Relaxed structures from a DFT study of interstitial H near the interface of SiO2 on Si0.5Ge0.5(001) strained to Si

They can include metastable forms and reference structures, such as a clean host or a free molecule. Learned potentials proposed many of the starting structures, and made any amorphous part.

A periodic cell (Ge88H13O138Si178, net moment 1 μB), relaxed in HSE06:
417
Lattice="10.8886 10.8886 0 -10.8886 10.8886 0 0.5626 0.159 30.5215" pbc="T T T"
O -8.029 8.159 0.142
O 2.863 8.153 0.154
O -2.517 2.668 0.279
O -2.511 13.551 0.268
Si 1.694 7.078 0.606
Si -6.959 9.319 0.627
Si 3.939 9.308 0.638
Si 4.404 15.047 0.628
Si 1.697 17.965 0.589
Si -1.744 9.098 0.737
Si -9.58 12.114 0.718
Si 1.328 12.098 0.708
Si -6.489 15.03 0.664
Si -1.754 19.988 0.745
Si -3.384 7.337 0.764
Si -3.598 12.419 0.774
Si 7.283 12.429 0.785
Si -1.432 14.658 0.842
Si -3.383 18.219 0.773
Si -1.451 3.782 0.862
Si 2.806 5.396 1.889
Ge -5.269 8.22 1.929
Ge 5.623 8.209 1.945
Si 2.815 16.291 1.869
Si -2.586 5.489 2.012
Ge 0.128 8.22 1.969
Si -8.089 10.861 2.01
Si 2.813 10.857 2.015
Ge 5.704 13.674 2.045
Si -2.571 16.367 2.003
Ge 0.128 19.106 1.956
Si -2.595 10.807 2.118
Si 8.285 10.811 2.122
Ge -5.174 13.657 2.059
Ge 0.114 2.634 2.179
Ge 0.127 13.51 2.164
Ge -6.681 6.766 3.301
Ge 4.209 6.76 3.317
Si 1.538 4.074 3.398
Ge -1.181 6.779 3.433
Si -9.406 9.53 3.421
Si 1.49 9.533 3.426
Ge -6.682 12.258 3.365
Ge 4.214 12.266 3.36
Si 1.548 14.962 3.377
Ge -1.174 17.668 3.428
Si -3.882 4.142 3.463
Si -4.008 9.536 3.467
Si 6.882 9.539 3.476
Ge -1.251 12.146 3.549
Si -3.868 15.027 3.466
Ge 9.627 12.148 3.555
Si -8.021 8.159 4.737
Si 2.87 8.162 4.747
Si -2.581 2.748 4.844
Ge 0.169 5.379 4.848
Si -2.598 8.171 4.789
Si -8.011 13.635 4.794
Si -2.566 13.635 4.844
Si 2.884 13.643 4.784
Ge -5.327 16.307 4.824
Ge 0.182 16.266 4.833
Ge 5.551 16.311 4.811
Si -2.587 19.066 4.789
Ge 0.151 10.793 4.917
Ge -5.358 10.874 4.857
Ge 5.534 10.885 4.859
Ge 0.143 21.678 4.915
Si -1.237 4.048 6.239
Ge -3.928 6.79 6.212
Ge 1.565 6.794 6.208
Si -6.739 9.489 6.199
Si -1.282 9.469 6.241
Si 4.154 9.504 6.203
Ge -9.348 12.239 6.219
Ge -3.923 12.255 6.229
Ge 1.553 12.253 6.212
Ge 6.962 12.262 6.241
Si -1.218 14.94 6.234
Si -6.697 14.959 6.219
Si 4.194 14.967 6.214
Ge -3.912 17.691 6.215
Ge 1.572 17.678 6.205
Si -1.281 20.362 6.258
Ge 0.134 2.711 7.644
Si -2.604 5.372 7.608
Si 2.868 5.401 7.629
Ge -5.334 8.177 7.613
Ge 0.13 8.15 7.614
Ge 5.569 8.198 7.611
Si -8.054 10.817 7.614
Si -2.594 10.835 7.62
Si 2.845 10.842 7.617
Si 8.289 10.845 7.637
Ge -5.309 13.637 7.625
Ge 0.16 13.613 7.644
Ge 5.577 13.653 7.632
Si -2.576 16.274 7.6
Si 2.88 16.292 7.633
Ge 0.141 19.034 7.617
Si 1.529 4.052 9.011
Ge -1.267 6.749 8.995
Ge 4.197 6.798 9.035
Si -3.937 9.501 9.004
Si 1.495 9.513 9.005
Si 6.946 9.524 9.031
Ge -6.708 12.214 8.977
Ge -1.247 12.208 9.03
Ge 4.181 12.247 8.996
Si 1.558 14.948 9.026
Si -3.899 14.953 9.017
Ge -1.239 17.636 9.014
Si 1.503 20.379 9.028
Ge 9.622 12.214 9.067
Si 6.976 14.945 9.057
Ge 4.191 17.677 9.068
Ge 0.108 5.353 10.395
Si -2.602 8.142 10.378
Si 2.822 8.195 10.406
Ge -5.33 10.838 10.383
Ge 5.555 10.887 10.415
Si -8.023 13.594 10.386
Si -2.58 13.605 10.421
Si 2.885 13.621 10.435
Ge -5.277 16.286 10.419
Ge 0.168 16.259 10.421
Si -2.599 19.03 10.375
Ge 0.141 10.824 10.457
Si 8.276 13.593 10.489
Ge 5.607 16.286 10.467
Si 2.821 19.065 10.463
Ge 0.127 21.69 10.459
Ge 1.485 6.764 11.767
Si 9.587 9.44 11.807
Si -6.71 9.543 11.81
Si -1.296 9.456 11.785
Si 4.129 9.585 11.779
Ge -9.326 12.209 11.81
Ge -3.957 12.22 11.79
Ge 1.564 12.231 11.838
Si -6.679 14.92 11.767
Si -1.203 14.914 11.802
Ge -3.888 17.671 11.837
Si -1.247 4.048 11.85
Ge -3.882 6.792 11.869
Ge 6.906 12.219 11.917
Si 4.217 14.943 11.857
Ge 1.506 17.642 11.884
Si 2.845 5.36 13.104
Ge 5.528 8.246 13.095
Si -2.66 10.776 13.143
Ge 0.159 2.685 13.201
Ge 0.056 8.093 13.187
Ge -5.313 8.231 13.192
Si 8.216 10.7 13.218
Ge -5.334 13.601 13.225
Ge 0.185 13.612 13.239
Si -2.516 16.238 13.191
Si -2.546 5.39 13.282
Si -7.993 10.869 13.262
Si 2.867 10.877 13.301
Si 2.916 16.28 13.263
Ge 0.021 18.988 13.264
Ge 5.544 13.656 13.372
Ge 4.165 6.804 14.416
Si 1.453 9.436 14.515
Ge -1.273 12.117 14.46
Ge 9.609 12.112 14.474
Si -3.879 14.929 14.543
Si 1.511 20.346 14.512
Si 1.58 4.049 14.551
Ge 4.267 17.724 14.63
Si 6.856 9.398 14.687
Si -3.975 9.536 14.652
Ge -6.675 12.263 14.743
Si 1.59 14.952 14.657
Si 7.015 15.005 14.728
Ge -1.247 6.755 14.756
Ge 4.164 12.259 14.833
Ge -1.333 17.584 14.783
Ge 5.888 5.759 15.74
Si 0.05 10.715 15.835
Si -0.069 21.449 15.756
Si 2.799 8.113 15.87
Si -2.519 13.541 15.88
Si 8.37 13.501 15.932
Ge 0.254 5.315 16.043
Si 7.579 7.51 15.961
Si 2.814 19.069 15.964
Si 3.056 3.001 16.076
Ge -5.064 5.688 16.12
Si -2.637 8.227 16.064
Ge 0.241 16.275 16.102
Ge 5.623 10.829 16.164
Ge -5.249 10.904 16.174
Si 3.013 13.87 16.236
H -1.017 20.384 16.185
O 1.059 11.775 16.567
O 0.612 0.404 17.031
Si -0.789 3.522 17.193
Si 4.341 4.694 17.206
Si -0.84 14.491 17.202
Si 1.841 6.548 17.312
Si 3.954 9.537 17.285
Si -1.458 9.755 17.332
O 2.264 2.379 17.397
Si -6.885 9.61 17.354
Si 7.299 12.047 17.411
Si -3.538 12.104 17.404
Si 4.231 15.487 17.377
Si 1.835 17.497 17.401
Si 0.756 1.85 17.729
Si 0.775 12.892 17.707
O 2.267 13.543 17.711
O 3.137 5.653 17.792
Ge -3.935 7.167 17.771
H 2.987 10.484 17.903
O -2.454 10.957 17.88
O 3.067 16.534 17.882
H -7.8 10.565 18.034
O 8.416 10.973 17.97
Ge 7.297 7.81 18.326
H -1.236 3.96 18.529
O -5.742 14.949 18.458
H -1.337 14.881 18.534
O 1.119 7.171 18.632
O -0.879 8.936 18.631
O 6.75 12.95 18.65
O -3.948 13.028 18.697
O 4.993 14.92 18.702
O 1.199 18.142 18.753
O -0.754 19.902 18.837
Si -5.52 8.565 18.892
Si 5.214 8.66 18.995
Si 8.618 9.67 18.961
O 0.322 12.118 19.05
O 0.535 1.523 19.284
Si -4.493 14.422 19.327
O -1.267 6.403 19.45
Si -0.223 7.655 19.385
Si 6.307 14.305 19.404
O -3.327 15.558 19.431
O -3.344 4.475 19.459
O -1.138 17.314 19.608
Si -0.113 18.588 19.567
Si -2.849 6.025 19.654
O -4.903 9.866 19.706
O 5.582 10.048 19.813
Si -2.741 17.036 19.827
O -6.083 7.561 20.069
O 4.614 7.616 20.104
Si 0.077 12.154 20.64
Si 0.091 1.317 20.8
O -5.077 14.133 20.792
O 0.22 8.156 20.857
O 5.876 13.917 20.898
O -1.504 12.109 21.032
O 9.365 12.059 21.024
O 0.307 19.054 21.061
O -3.102 6.361 21.235
Si -5.205 10.465 21.186
O 0.741 10.796 21.241
O -6.165 11.758 21.184
O 0.729 13.525 21.161
O -10.137 10.821 21.346
Si 5.564 10.446 21.379
O -2.952 17.221 21.429
O 3.247 2.988 21.5
O 3.299 13.946 21.536
O 0.599 2.627 21.556
O 4.599 11.703 21.622
Si -6.269 7.74 21.672
Si 4.557 7.675 21.721
Si -6.15 13.304 21.667
Si 0.081 9.436 21.833
O 7.057 10.843 21.823
O -3.806 10.931 21.819
Si 4.727 13.295 21.839
O 1.625 15.913 21.924
O -5.943 9.29 22.031
O 3.107 18.201 22.036
Si 0.119 20.368 21.992
O 1.611 4.966 22.093
O 3.051 7.285 22.134
O -1.505 9.701 22.054
Si -2.248 11.137 22.104
Si 8.603 11.125 22.127
Si 1.811 14.293 22.07
Si 1.849 3.353 22.247
O 4.979 9.171 22.195
O 9.416 9.726 22.218
O 5.567 6.626 22.4
O -5.274 6.799 22.523
Si -3.79 6.193 22.695
Si -3.837 17.009 22.765
Si 2.38 17.009 22.846
Si 2.361 6.092 22.969
O -3.844 4.642 23.175
O 0.792 9.135 23.239
O -5.629 13.45 23.194
O -3.853 15.45 23.206
O 5.221 13.576 23.348
O 0.821 20.108 23.415
O 8.688 11.877 23.547
O -2.089 11.77 23.572
O 1.539 13.76 23.566
O 3.524 16.179 23.635
O 3.541 5.282 23.717
O 1.81 2.794 23.753
O -3.03 7.03 23.855
O 1.394 17.615 23.961
O -3.284 17.889 24.003
O 1.379 6.725 24.075
Si -4.652 14.362 24.103
Si 6.262 14.502 24.159
H 1.991 14.164 24.311
H 2.232 3.265 24.475
Si 0.722 8.137 24.498
Si 0.664 18.939 24.516
O -0.878 18.57 24.709
O -0.793 7.856 24.909
O -3.654 13.393 24.912
Si -2.756 12.057 25.003
Si 8.1 12.146 25.014
O 7.247 13.523 24.98
Si 3.997 5.105 25.241
Si -2.234 7.259 25.243
O -5.516 15.166 25.21
O 5.41 15.378 25.22
Si 3.948 16.053 25.177
Si -2.306 18.134 25.264
O -3.665 10.78 25.443
O 7.194 10.865 25.469
O 1.491 8.796 25.734
O 2.794 15.097 25.811
O 2.799 4.23 25.897
O 4.164 6.552 25.909
O 4.003 17.503 25.865
O 1.274 19.426 25.912
O -2.098 5.834 26.015
O -1.539 12.325 26.029
O 9.359 12.362 26.002
O -2.173 16.739 26.087
O -2.938 8.349 26.217
O 8.041 8.448 26.214
O -5.445 8.839 26.231
O 5.504 8.836 26.252
H -8.138 10.565 26.283
Si -3.998 9.55 26.447
Si 6.927 9.6 26.456
H 2.958 10.691 26.52
O 0.796 13.571 26.649
O 0.793 2.691 26.703
Si -6.347 7.688 26.946
Si 4.618 7.678 26.974
Si -8.772 9.43 26.962
Si 2.234 9.501 26.977
Si -0.693 13.121 27.141
Si 2.066 14.457 27.104
Si -0.71 2.248 27.15
Si 2.064 3.563 27.17
O -1.503 3.627 27.491
Si -1.882 5.206 27.492
O -1.484 14.502 27.486
Si -1.894 16.074 27.533
O -7.623 8.449 27.587
O 3.302 8.408 27.569
O 3.152 13.522 27.841
O -3.973 10.183 27.941
O -7.735 13.503 27.882
O 5.328 15.051 27.933
O -5.481 6.846 28.036
O 6.943 10.207 27.959
O -5.593 15.084 27.964
O 1.649 4.765 28.146
O 5.48 6.875 28.096
O 1.136 9.95 28.081
O 1.637 15.664 28.073
O 1.119 20.883 28.102
O -0.671 6.041 28.201
O -0.682 16.92 28.224
O -3.262 5.391 28.306
O -5.462 12.38 28.284
O 5.396 12.359 28.29
O -0.493 12.07 28.365
O 10.338 12.077 28.371
O -3.252 16.208 28.39
Si 4.591 13.734 28.535
Si -6.289 13.737 28.557
Si 6.047 16.354 28.597
Si -4.832 16.353 28.653
Si -4.714 11.136 29.015
Si 6.171 11.138 29.027
Si 0.596 5.54 29.084
Si 0.154 10.757 29.079
Si 11.006 10.78 29.093
Si 0.611 16.412 29.063
O -0.961 9.738 29.68
O 9.906 9.744 29.689
O 1.421 6.726 29.803
O -5.789 10.24 29.832
O 5.11 10.22 29.837
O 1.442 17.593 29.784
H -3.109 7.248 29.857
H -3.116 18.142 29.866
O -3.619 11.794 29.993
O 7.252 11.816 30.003
O 0.01 4.493 30.148
O -6.46 14.04 30.137
O 4.41 14.06 30.109
O 0.049 15.349 30.129
H 2.475 2.245 30.227
H 2.489 13.116 30.213
O 5.795 16.274 30.203
O 5.783 5.384 30.252
O -9.99 11.243 30.423
O 0.943 11.205 30.41

A periodic cell (Ge88H13O138Si178, charge -1), relaxed in HSE06:
417
Lattice="10.8886 10.8886 0 -10.8886 10.8886 0 0.5626 0.159 30.5215" pbc="T T T"
O 2.866 8.156 0.147
O -8.024 8.158 0.151
O -2.514 2.667 0.271
O -2.515 13.557 0.27
Si 1.701 7.076 0.596
Si -6.949 9.313 0.641
Si 3.941 9.312 0.637
Si -6.483 15.042 0.63
Si 4.408 15.042 0.632
Si 1.7 17.966 0.6
Si -9.563 12.105 0.711
Si 1.328 12.102 0.706
Si -3.377 7.339 0.782
Si -1.74 9.104 0.753
Si -3.601 12.423 0.772
Si 7.288 12.42 0.772
Si -3.377 18.226 0.782
Si -1.741 19.991 0.755
Si -1.444 3.778 0.857
Si -1.442 14.667 0.854
Si 2.819 5.402 1.881
Si 2.82 16.29 1.881
Si -2.573 5.488 2.021
Ge -5.263 8.219 1.952
Ge 0.139 8.221 1.969
Ge 5.627 8.219 1.951
Si -8.077 10.863 2.02
Si 2.814 10.863 2.016
Ge -5.176 13.673 2.047
Ge 5.714 13.671 2.048
Si -2.571 16.377 2.021
Ge 0.138 19.11 1.974
Si -2.597 10.819 2.126
Si 8.292 10.817 2.128
Ge 0.12 2.625 2.173
Ge 0.121 13.512 2.167
Ge -6.677 6.768 3.324
Ge 4.213 6.768 3.323
Si 1.547 4.077 3.39
Ge -1.169 6.788 3.442
Si -9.397 9.54 3.438
Si 1.495 9.538 3.432
Ge -6.674 12.274 3.37
Ge 4.216 12.272 3.369
Si 1.546 14.964 3.388
Ge -1.172 17.677 3.446
Si -3.874 4.146 3.474
Si -4.002 9.55 3.483
Si 6.887 9.548 3.484
Si -3.875 15.036 3.473
Ge -1.258 12.16 3.563
Ge 9.632 12.156 3.567
Si -8.013 8.172 4.761
Si -2.58 8.192 4.801
Si 2.878 8.173 4.759
Si -8.002 13.652 4.803
Si 2.887 13.65 4.799
Ge -5.323 16.322 4.837
Ge 5.564 16.319 4.836
Si -2.582 19.08 4.807
Si -2.569 2.761 4.862
Ge 0.187 5.388 4.851
Ge 0.155 10.806 4.922
Ge -5.348 10.896 4.87
Ge 5.542 10.895 4.871
Si -2.569 13.653 4.861
Ge 0.187 16.276 4.851
Ge 0.153 21.693 4.934
Ge -3.907 6.817 6.227
Ge 1.577 6.804 6.224
Si -6.729 9.516 6.219
Si 4.163 9.514 6.22
Ge -9.336 12.263 6.236
Ge 1.553 12.26 6.229
Si -6.692 14.979 6.238
Si 4.196 14.975 6.236
Ge -3.909 17.706 6.234
Ge 1.574 17.693 6.228
Si -1.219 4.067 6.253
Si -1.271 9.492 6.266
Ge -3.922 12.277 6.255
Ge 6.969 12.274 6.258
Si -1.22 14.958 6.255
Si -1.275 20.377 6.278
Si -2.575 5.406 7.623
Ge -5.31 8.21 7.629
Ge 0.15 8.171 7.633
Ge 5.58 8.215 7.639
Si -8.038 10.851 7.639
Si -2.585 10.865 7.648
Si 2.851 10.851 7.635
Si -2.572 16.298 7.631
Ge 0.147 19.055 7.644
Ge 0.156 2.739 7.668
Si 2.882 5.422 7.658
Si 8.299 10.864 7.66
Ge 0.159 13.626 7.661
Ge -5.304 13.665 7.656
Ge 5.584 13.661 7.654
Si 2.881 16.305 7.655
Ge -1.236 6.778 9.028
Si -3.929 9.543 9.041
Si 1.518 9.521 9.04
Ge 4.185 12.25 9.021
Ge -6.705 12.256 9.021
Si 1.55 14.96 9.049
Ge -1.238 17.665 9.049
Si 1.514 20.413 9.045
Si 1.551 4.078 9.052
Ge 4.211 6.816 9.073
Si 6.956 9.544 9.061
Ge -1.251 12.243 9.073
Ge 9.638 12.241 9.082
Si -3.897 14.983 9.055
Si 6.992 14.979 9.051
Ge 4.211 17.702 9.065
Ge 0.153 5.397 10.443
Si -2.591 8.169 10.399
Si 8.308 8.184 10.422
Ge -5.317 10.895 10.434
Si 2.88 2.745 10.456
Si 2.853 8.215 10.465
Ge 0.147 10.84 10.471
Ge 5.563 10.901 10.452
Si -2.584 13.649 10.479
Si 2.886 13.633 10.452
Si 8.295 13.646 10.48
Ge -5.266 16.314 10.474
Ge 0.16 16.271 10.45
Ge 5.616 16.305 10.467
Si 2.851 19.093 10.454
Ge 0.144 21.727 10.484
Si -1.285 9.482 11.811
Si 9.61 9.492 11.848
Si -6.715 9.585 11.827
Si -1.228 4.088 11.861
Si 4.228 4.077 11.854
Ge -3.88 6.812 11.874
Ge 1.546 6.776 11.856
Si 4.175 9.582 11.857
Ge -9.328 12.246 11.866
Ge 1.567 12.238 11.856
Ge -3.969 12.29 11.879
Ge 6.928 12.279 11.892
Si -1.227 14.969 11.877
Si 4.228 14.962 11.861
Ge -3.875 17.707 11.885
Ge 1.54 17.668 11.852
Ge 0.167 2.757 13.243
Ge 0.069 8.117 13.216
Ge -5.32 8.249 13.184
Ge 5.59 8.261 13.212
Si -2.655 10.802 13.173
Si 8.25 10.826 13.213
Ge 0.179 13.619 13.25
Ge 0.096 19.017 13.232
Si -2.547 5.412 13.29
Si 2.929 5.411 13.259
Si -7.999 10.883 13.309
Si 2.873 10.891 13.331
Si -2.532 16.314 13.3
Si 2.921 16.301 13.25
Ge -5.33 13.687 13.369
Ge 5.557 13.683 13.372
Ge -1.273 12.14 14.5
Ge 9.605 12.21 14.511
Si 1.488 20.369 14.547
Si 1.598 4.065 14.631
Ge 4.273 6.853 14.626
Si 1.47 9.443 14.556
Si -3.977 9.534 14.65
Si 1.594 14.962 14.639
Ge 4.254 17.754 14.623
Si 6.93 9.549 14.679
Si -3.87 15.038 14.729
Si 7.004 15.045 14.743
Ge -1.245 6.77 14.764
Ge -6.717 12.28 14.81
Ge 4.166 12.295 14.837
Ge -1.25 17.696 14.77
H 9.734 9.587 14.973
Si 10.783 10.603 15.777
Si 0.057 10.723 15.858
Si 2.804 8.159 15.976
Si -2.516 13.548 15.95
Si 8.347 13.57 15.971
Si 2.797 19.079 15.957
Ge 0.243 5.355 16.077
Ge -5.084 5.73 16.109
Ge 5.806 5.695 16.121
Si -2.638 8.232 16.068
Si 8.298 8.293 16.11
Ge 0.239 16.275 16.06
Si 2.989 2.956 16.209
Ge -5.265 10.878 16.163
Ge 5.61 10.878 16.176
Si 3.009 13.9 16.224
O 0.986 0.788 16.519
O 1.081 11.767 16.59
Si -0.808 3.578 17.236
Si -0.809 14.504 17.22
Si 4.212 4.567 17.34
Si -1.455 9.748 17.343
Si 1.824 6.556 17.377
Si -6.907 9.607 17.357
Si 3.985 9.588 17.37
Si -3.569 12.051 17.4
Si 7.286 12.069 17.423
Si 4.205 15.531 17.357
Si 1.798 17.498 17.369
Si 9.41 9.79 17.466
Si 0.762 1.901 17.648
O 2.256 2.561 17.664
Si 0.797 12.9 17.713
O 2.287 13.553 17.711
Ge -3.95 7.186 17.774
Ge 6.95 7.167 17.757
O 3.056 5.606 17.895
O -2.466 10.932 17.89
O 3.038 16.56 17.9
H -7.808 10.575 18.036
O 8.359 10.966 17.983
H 3.066 10.533 18.062
H -1.198 3.997 18.596
O -5.879 14.833 18.619
H -1.248 14.907 18.567
O 1.105 7.191 18.694
O -0.89 8.946 18.66
O -4.073 12.893 18.704
O 6.736 12.936 18.693
O 4.987 14.931 18.653
O 1.05 18.139 18.666
O -0.975 19.877 18.821
Si 5.343 8.518 18.894
Si -5.552 8.559 18.892
O 0.306 1.18 19.029
O 0.326 12.127 19.054
O -3.352 4.482 19.421
Si -0.249 7.664 19.42
Si -4.568 14.28 19.371
Si 6.291 14.325 19.377
O -3.347 15.351 19.428
O -1.292 6.414 19.467
O -1.302 17.295 19.5
Si -0.28 18.565 19.469
Si -2.872 6.028 19.65
Si -2.89 16.909 19.649
O -4.948 9.844 19.742
O 5.935 9.816 19.737
O -6.126 7.534 20.048
O 4.746 7.516 20.06
Si 0.046 1.218 20.611
Si 0.037 12.137 20.635
O 0.165 8.15 20.906
O -5.042 13.975 20.87
O 5.827 14.02 20.88
O -1.55 12.072 21.004
O 9.352 12.055 21.007
O 0.192 18.998 20.96
O 0.685 2.588 21.153
O -3.126 6.32 21.244
Si -5.24 10.401 21.235
Si 5.655 10.391 21.224
O -10.168 10.765 21.239
O 0.707 10.786 21.243
O 0.665 13.499 21.199
O -3.161 17.204 21.242
O -6.238 11.664 21.3
O 4.681 11.674 21.284
O 3.253 13.827 21.546
O -7.624 13.851 21.523
Si -6.306 7.668 21.653
Si 4.566 7.67 21.661
Si -6.168 13.221 21.734
Si 4.724 13.225 21.739
O 7.062 10.859 21.84
O 1.596 4.957 21.907
Si 0.053 9.441 21.866
O -3.841 10.89 21.851
O 1.61 15.852 21.918
Si 0.072 20.317 21.885
O 3.044 7.264 22.019
O 3.062 18.152 22.013
Si 1.782 3.335 22.056
O -5.938 9.194 22.069
O 4.93 9.201 22.064
O -1.525 9.712 22.125
O 9.382 9.699 22.144
Si -2.286 11.138 22.114
Si 8.614 11.12 22.113
Si 1.784 14.233 22.088
O -5.341 6.678 22.478
O 5.529 6.691 22.503
Si -3.848 6.108 22.68
Si -3.867 17 22.684
Si 2.328 6.065 22.827
Si 2.343 16.963 22.833
O -3.886 4.553 23.147
O -3.906 15.443 23.148
O 0.79 9.155 23.266
O -5.667 13.405 23.264
O 5.234 13.406 23.267
O 0.809 20.059 23.292
O 1.51 2.816 23.558
O 3.468 5.243 23.627
O -2.139 11.834 23.557
O 8.742 11.828 23.553
O 1.511 13.724 23.593
O 3.484 16.139 23.631
O 1.328 6.684 23.928
O -3.149 6.954 23.873
O 1.35 17.584 23.936
O -3.153 17.839 23.874
Si -4.681 14.38 24.099
Si 6.221 14.382 24.099
H 1.955 3.231 24.301
H 1.962 14.134 24.334
Si 0.675 8.065 24.445
Si 0.681 18.956 24.457
O -0.855 7.767 24.78
O -0.852 18.646 24.769
O -3.671 13.446 24.941
O 7.227 13.447 24.945
Si -2.783 12.097 25.003
Si 8.107 12.092 25
Si 3.924 5.11 25.156
Si -2.287 7.222 25.213
O -5.557 15.224 25.167
O 5.348 15.231 25.166
Si 3.937 16.002 25.16
Si -2.285 18.11 25.208
O -3.682 10.808 25.444
O 7.201 10.808 25.442
O 2.745 4.214 25.824
O 4.068 6.562 25.831
O 1.393 8.625 25.76
O 2.76 15.102 25.827
O 4.075 17.453 25.839
O 1.379 19.501 25.79
O -2.133 5.823 26.029
O -1.551 12.342 26.019
O 9.34 12.331 26.017
O -2.13 16.713 26.029
O -2.929 8.364 26.174
O 7.965 8.367 26.169
O -5.439 8.832 26.22
O 5.452 8.826 26.216
Si -3.996 9.557 26.43
Si 6.893 9.554 26.427
H -8.052 10.597 26.372
H 2.839 10.607 26.373
O 0.789 2.665 26.674
O 0.791 13.563 26.674
Si -6.324 7.659 26.923
Si 4.561 7.657 26.916
Si -8.731 9.429 26.942
Si 2.158 9.433 26.928
Si -0.709 2.226 27.143
Si 2.058 3.553 27.124
Si -0.707 13.122 27.144
Si 2.062 14.448 27.126
O -1.493 3.611 27.485
Si -1.881 5.19 27.496
O 3.263 8.395 27.545
O -1.492 14.505 27.491
Si -1.881 16.084 27.498
O -7.621 8.394 27.556
O -7.723 13.51 27.833
O 3.164 13.512 27.839
O -3.967 10.173 27.934
O 6.92 10.171 27.931
O -5.549 15.045 27.926
O 5.337 15.048 27.928
O -5.452 6.839 28.025
O 5.429 6.835 28.02
O 1.094 9.936 28.043
O 1.644 4.746 28.116
O 1.646 15.646 28.111
O 1.105 20.83 28.062
O -0.663 6.029 28.19
O -0.665 16.924 28.193
O -3.248 5.364 28.335
O -5.477 12.351 28.281
O 5.413 12.353 28.281
O -3.25 16.258 28.334
O -0.52 12.062 28.362
O 10.363 12.058 28.365
Si -6.284 13.726 28.528
Si 4.606 13.727 28.53
Si -4.833 16.345 28.599
Si 6.058 16.345 28.602
Si -4.709 11.122 29.014
Si 6.18 11.121 29.012
Si 0.607 5.526 29.069
Si 0.146 10.753 29.067
Si 11.032 10.754 29.075
Si 0.607 16.419 29.069
O -0.961 9.743 29.695
O 9.926 9.739 29.697
O 1.439 6.708 29.79
O -5.772 10.221 29.839
O 5.116 10.22 29.836
O 1.437 17.599 29.793
H -3.107 7.255 29.875
H -3.106 18.142 29.875
O -3.617 11.798 29.985
O 7.272 11.795 29.984
O 0.018 4.485 30.139
O -6.463 14.053 30.104
O 4.43 14.052 30.106
O 0.02 15.373 30.135
H 2.49 2.255 30.236
O 5.785 5.389 30.201
H 2.494 13.148 30.238
O 5.787 16.276 30.204
O -9.928 11.217 30.384
O 0.977 11.211 30.369
